Relaxed crystal structures

Fe4Co2B3 (I4/mcm), relaxed in r2SCAN:
{"group": "I4/mcm", "cell": {"a": 5.071, "c": 12.53}, "sites": [["Co", "8h", 0.1669, 0.6669, 0], ["Fe", "16l", 0.1654, 0.6654, 0.3341], ["B", "4a", 0, 0, 0.25], ["B", "8f", 0, 0, 0.0809]]}

Fe2Co4B3 (I4/mcm), relaxed in r2SCAN:
{"group": "I4/mcm", "cell": {"a": 5.046, "c": 12.397}, "sites": [["Fe", "8h", 0.1641, 0.6641, 0], ["Co", "16l", 0.164, 0.664, 0.334], ["B", "4a", 0, 0, 0.25], ["B", "8f", 0, 0, 0.0896]]}

Fe4Ni2B3 (I4/mcm), relaxed in r2SCAN:
{"group": "I4/mcm", "cell": {"a": 5.066, "c": 12.535}, "sites": [["Ni", "8h", 0.166, 0.666, 0], ["Fe", "16l", 0.1643, 0.6643, 0.3331], ["B", "4a", 0, 0, 0.25], ["B", "8f", 0, 0, 0.0828]]}

Fe6BeB2 (I4/mcm), relaxed in r2SCAN:
{"group": "I4/mcm", "cell": {"a": 5.184, "c": 12.721}, "sites": [["Fe", "8h", 0.1688, 0.6688, 0], ["Fe", "16l", 0.1634, 0.6634, 0.3364], ["Be", "4a", 0, 0, 0.25], ["B", "8f", 0, 0, 0.0822]]}

Fe2Co4BeB2 (I4/mcm), relaxed in r2SCAN:
{"group": "I4/mcm", "cell": {"a": 5.121, "c": 12.462}, "sites": [["Fe", "8h", 0.1649, 0.6649, 0], ["Co", "16l", 0.1605, 0.6605, 0.3375], ["Be", "4a", 0, 0, 0.25], ["B", "8f", 0, 0, 0.0839]]}
